Relaxed surfaces of Cu3TaS4 (P-43m)

Miller indices refer to the conventional cell with roughly a = 5.5 Å. A slab's termination, or an adsorbate's site, needn't be the most stable one. Unless it was free, the lattice is the bulk crystal's, which may come from another functional.

A (100) slab with H added as an adsorbate (12 Cu, 1 H, 16 S and 4 Ta atoms, net moment 1 μB), relaxed in r2SCAN with the first 21 atoms held:
33
Lattice="7.7682 0 0 0 7.7682 0 0 0 25.8859" pbc="T T F"
Cu 3.884 0 6.509
S 1.964 3.884 7.632
S 5.804 3.884 7.632
S 1.997 0 7.67
S 5.771 0 7.67
Ta 0 3.884 8.811
Cu 2.006 2.004 8.98
Cu 5.763 2.004 8.98
Cu 2.006 5.764 8.98
Cu 5.763 5.764 8.98
Ta 3.884 0 9.065
S 0 2.021 10.201
S 0 5.747 10.201
S 3.884 1.889 10.37
S 3.884 5.879 10.37
Cu 0 3.884 11.588
Cu 3.884 0 11.798
S 1.889 3.884 13.016
S 5.879 3.884 13.016
S 2.021 0 13.185
S 5.747 0 13.185
Ta 0 3.883 14.319
Cu 1.989 1.998 14.413
Cu 5.779 1.999 14.414
Cu 2.006 5.759 14.421
Cu 5.763 5.759 14.422
Ta 3.884 7.765 14.574
S 0 2.028 15.7
S 3.885 1.973 15.73
S 0.001 5.703 15.739
S 3.885 5.812 15.761
Cu 0 3.863 17.078
H 0 3.077 18.34

A (100) slab with H added as an adsorbate (12 Cu, 1 H, 16 S and 4 Ta atoms, net moment 1 μB), relaxed in r2SCAN with the first 21 atoms held:
33
Lattice="7.7682 0 0 0 7.7682 0 0 0 25.8859" pbc="T T F"
Cu 3.884 0 6.509
S 1.964 3.884 7.632
S 5.804 3.884 7.632
S 1.997 0 7.67
S 5.771 0 7.67
Ta 0 3.884 8.811
Cu 2.006 2.004 8.98
Cu 5.763 2.004 8.98
Cu 2.006 5.764 8.98
Cu 5.763 5.764 8.98
Ta 3.884 0 9.065
S 0 2.021 10.201
S 0 5.747 10.201
S 3.884 1.889 10.37
S 3.884 5.879 10.37
Cu 0 3.884 11.588
Cu 3.884 0 11.798
S 1.889 3.884 13.016
S 5.879 3.884 13.016
S 2.021 0 13.185
S 5.747 0 13.185
Cu 1.949 2.04 14.389
Cu 5.793 2.015 14.395
Ta 7.731 3.984 14.408
Cu 2.097 5.737 14.385
Ta 3.877 0.066 14.575
Cu 5.712 5.731 14.586
H 6.088 4.402 15.459
S 3.875 2.038 15.714
S 0.038 2.057 15.75
S 0.317 5.882 15.818
S 3.857 5.943 15.867
Cu 0.317 3.947 16.921

A (100) slab (12 Cu, 16 S and 4 Ta atoms), relaxed in HSE06+D4 with the first 21 atoms held:
32
Lattice="7.7682 0 0 0 7.7682 0 0 0 25.8859" pbc="T T F"
Cu 3.884 0 6.509
S 1.964 3.884 7.632
S 5.804 3.884 7.632
S 1.997 0 7.67
S 5.771 0 7.67
Ta 0 3.884 8.811
Cu 2.006 2.004 8.98
Cu 5.763 2.004 8.98
Cu 2.006 5.764 8.98
Cu 5.763 5.764 8.98
Ta 3.884 0 9.065
S 0 2.021 10.201
S 0 5.747 10.201
S 3.884 1.889 10.37
S 3.884 5.879 10.37
Cu 0 3.884 11.588
Cu 3.884 0 11.798
S 1.889 3.884 13.016
S 5.879 3.884 13.016
S 2.021 0 13.185
S 5.747 0 13.185
Ta 0 3.884 14.312
Cu 2.011 2.006 14.39
Cu 5.758 2.006 14.39
Cu 2.011 5.762 14.39
Cu 5.758 5.762 14.39
Ta 3.884 0 14.565
S 0 2.006 15.689
S 0 5.762 15.689
S 3.884 1.94 15.759
S 3.884 5.828 15.759
Cu 0 3.884 16.904

A (100) slab with H added as an adsorbate (12 Cu, 1 H, 16 S and 4 Ta atoms, net moment 1 μB), relaxed in HSE06+D4 with the first 21 atoms held:
33
Lattice="7.7682 0 0 0 7.7682 0 0 0 25.8859" pbc="T T F"
Cu 3.884 0 6.509
S 1.964 3.884 7.632
S 5.804 3.884 7.632
S 1.997 0 7.67
S 5.771 0 7.67
Ta 0 3.884 8.811
Cu 2.006 2.004 8.98
Cu 5.763 2.004 8.98
Cu 2.006 5.764 8.98
Cu 5.763 5.764 8.98
Ta 3.884 0 9.065
S 0 2.021 10.201
S 0 5.747 10.201
S 3.884 1.889 10.37
S 3.884 5.879 10.37
Cu 0 3.884 11.588
Cu 3.884 0 11.798
S 1.889 3.884 13.016
S 5.879 3.884 13.016
S 2.021 0 13.185
S 5.747 0 13.185
Ta 0 3.879 14.304
Cu 2.008 2.005 14.397
Cu 5.761 2.006 14.398
Cu 2.012 5.757 14.402
Cu 5.757 5.757 14.403
Ta 3.884 7.765 14.565
S 0 2.039 15.691
S 0.001 5.692 15.715
S 3.885 1.94 15.752
S 3.885 5.83 15.764
Cu 0 3.858 17.097
H 0 2.974 18.291
